Relaxed structures: Pnma PrScO3(001) on F-43m CdS(110)

1 cell of PrScO3(001) on 2 of CdS(110), with [100] along [001]; the film is strained by +3.1% and +1.0% in the plane and −1.5% along its normal. The learned potential PET-MAD placed the film on the substrate, for up to three pairs of terminations. DFT then relaxed up to 6 Å on each side of the interface, with the rest of the substrate held and the rest of the film rigid, and the same atoms of each slab alone.

The interface (22 Cd, 42 O, 14 Pr, 22 S and 14 Sc atoms), relaxed in r2SCAN+rVV10:
114
Lattice="0 5.862 0 -8.2902 0 0 0 0 53.76" pbc="T T F"
S -6.21 1.59 6.578
S -2.065 1.59 6.578
Cd -8.283 0.443 7.227
Cd -4.138 0.443 7.227
Cd -6.213 2.965 8.675
Cd -2.067 2.965 8.675
S -8.285 4.418 8.844
S -4.14 4.418 8.844
S -6.214 1.511 10.815
S -2.069 1.511 10.815
Cd -8.287 0.048 10.91
Cd -4.142 0.048 10.91
Cd -6.218 2.931 12.92
Cd -2.072 2.931 12.92
S -4.145 4.396 12.92
S 0 4.396 12.92
Cd -4.145 0 14.992
Cd 0 0 14.992
S -6.218 1.466 14.992
S -2.072 1.466 14.992
Cd -6.218 2.931 17.065
Cd -2.072 2.931 17.065
S -4.145 4.396 17.065
S 0 4.396 17.065
Cd -4.145 0 19.137
Cd 0 0 19.137
S -6.218 1.466 19.137
S -2.072 1.466 19.137
Cd -6.218 2.931 21.21
Cd -2.072 2.931 21.21
S -4.145 4.396 21.21
S 0 4.396 21.21
Cd -0.01 0.085 23.218
S -6.198 1.479 23.282
S -2.112 1.48 23.282
Cd -4.155 5.838 23.292
S -0.019 4.442 25.238
Cd -6.301 2.958 25.354
Cd -2.03 2.961 25.355
S -4.166 4.353 25.373
Cd -4.172 0.207 27.167
S -6.303 1.571 27.441
S -2.044 1.575 27.441
Cd -0.026 5.543 27.501
O -6.696 4.426 28.763
O -1.641 4.433 28.754
Pr -4.187 3.274 29.336
O -4.176 5.665 29.396
Pr -0.028 2.98 29.623
Sc -6.241 0.184 29.842
Sc -2.109 0.186 29.832
O -0.029 0.615 30.184
O -5.725 2.132 30.712
O -2.63 2.134 30.708
O -5.974 5.167 31.58
O -2.379 5.171 31.568
O -0.034 3.469 31.889
Pr -4.174 0.69 32.388
Sc -2.125 3.285 32.443
Sc -6.231 3.279 32.463
Pr -0.031 0.002 32.596
O -4.176 3.064 33.017
O -6.702 1.551 33.57
O -1.649 1.569 33.579
O -6.725 4.437 34.139
O -1.663 4.474 34.117
O -4.174 0.113 34.668
Pr -0.047 2.965 35.134
Sc -6.238 0.328 35.23
Sc -2.092 0.328 35.232
Pr -4.142 3.554 35.33
O -0.016 0.538 35.794
O -2.527 2.045 36.348
O -5.76 2.088 36.325
O -5.755 5.016 36.898
O -2.524 4.976 36.878
O -0.015 3.465 37.431
Pr -4.14 0.625 37.896
Sc -6.24 3.261 37.995
Sc -2.094 3.261 37.993
Pr -0.045 0.033 38.09
O -4.176 3.044 38.558
O -6.717 1.502 39.085
O -1.663 1.543 39.109
O -1.663 4.474 39.642
O -6.725 4.437 39.665
O -4.174 0.113 40.193
Pr -0.047 2.965 40.66
Sc -6.238 0.328 40.755
Sc -2.092 0.328 40.758
Pr -4.142 3.554 40.855
O -0.016 0.538 41.32
O -2.527 2.045 41.874
O -5.76 2.088 41.851
O -5.753 4.989 42.407
O -2.562 4.967 42.399
O -0.013 3.452 43.013
Pr -4.158 0.617 43.443
Sc -6.234 3.28 43.529
Sc -2.079 3.273 43.544
Pr -0.013 0.008 43.671
O -4.155 3.035 44.09
O -6.509 1.427 44.495
O -1.798 1.428 44.51
O -6.668 4.463 45.225
O -1.646 4.46 45.229
O -4.157 0.052 46.062
Sc -6.25 0.517 46.229
Sc -2.063 0.516 46.238
Pr -0.01 3.02 46.415
Pr -4.157 3.38 46.373
O -0.01 0.582 46.545
O -6.067 2.319 47.146
O -2.244 2.32 47.152

The strained slab of Pnma PrScO3(001) alone (42 O, 14 Pr and 14 Sc atoms), relaxed in r2SCAN+rVV10:
70
Lattice="0 5.862 0 -8.2902 0 0 0 0 32" pbc="T T F"
O -6.429 4.232 6.905
O -1.935 4.23 6.901
O -4.184 0.114 7.495
Pr -0.035 3.123 7.666
Pr -4.184 3.58 7.71
Sc -6.232 0.168 7.8
Sc -2.134 0.167 7.792
O -0.038 0.647 8.028
O -5.816 2.077 8.802
O -2.549 2.076 8.8
O -5.935 5.113 9.528
O -2.436 5.112 9.515
O -0.039 3.528 9.913
Pr -4.181 0.706 10.322
Sc -6.256 3.264 10.489
Sc -2.11 3.268 10.472
Pr -0.036 0.042 10.577
O -4.181 3.08 10.998
O -6.747 1.56 11.59
O -1.615 1.578 11.598
O -6.73 4.461 12.143
O -1.668 4.498 12.121
O -4.179 0.137 12.672
Pr -0.052 2.989 13.138
Sc -6.242 0.352 13.234
Sc -2.097 0.352 13.236
Pr -4.147 3.578 13.334
O -0.021 0.562 13.798
O -5.765 2.112 14.33
O -2.532 2.069 14.352
O -5.76 5.04 14.902
O -2.528 5 14.882
O -0.02 3.489 15.436
Pr -4.144 0.649 15.9
Sc -6.245 3.285 15.999
Sc -2.099 3.285 15.997
Pr -0.05 0.057 16.095
O -4.18 3.068 16.562
O -6.721 1.526 17.089
O -1.668 1.567 17.113
O -1.668 4.498 17.646
O -6.73 4.461 17.669
O -4.179 0.137 18.197
Pr -0.052 2.989 18.664
Sc -6.242 0.352 18.759
Sc -2.097 0.352 18.762
Pr -4.147 3.578 18.859
O -0.021 0.562 19.324
O -5.765 2.112 19.855
O -2.532 2.069 19.878
O -5.757 5.013 20.412
O -2.567 4.991 20.404
O -0.018 3.476 21.017
Pr -4.163 0.641 21.447
Sc -6.239 3.304 21.534
Sc -2.084 3.297 21.549
Pr -0.018 0.032 21.675
O -4.16 3.059 22.094
O -6.513 1.451 22.499
O -1.803 1.452 22.514
O -6.673 4.487 23.23
O -1.651 4.484 23.233
O -4.162 0.076 24.067
Sc -6.255 0.541 24.233
Sc -2.068 0.54 24.242
Pr -0.015 3.044 24.419
Pr -4.162 3.404 24.377
O -0.015 0.606 24.549
O -6.072 2.343 25.15
O -2.248 2.344 25.157
